Relaxed crystal structures

Er2TeO6 (P42/mnm), relaxed in r2SCAN:
{"group": "P4_2/mnm", "cell": {"a": 4.91, "c": 9.908}, "sites": [["Er", "4e", 0, 0, 0.3345], ["Te", "2a", 0, 0, 0], ["O", "4f", 0.2785, 0.2785, 0], ["O", "8j", 0.3162, 0.3162, 0.3537]]}
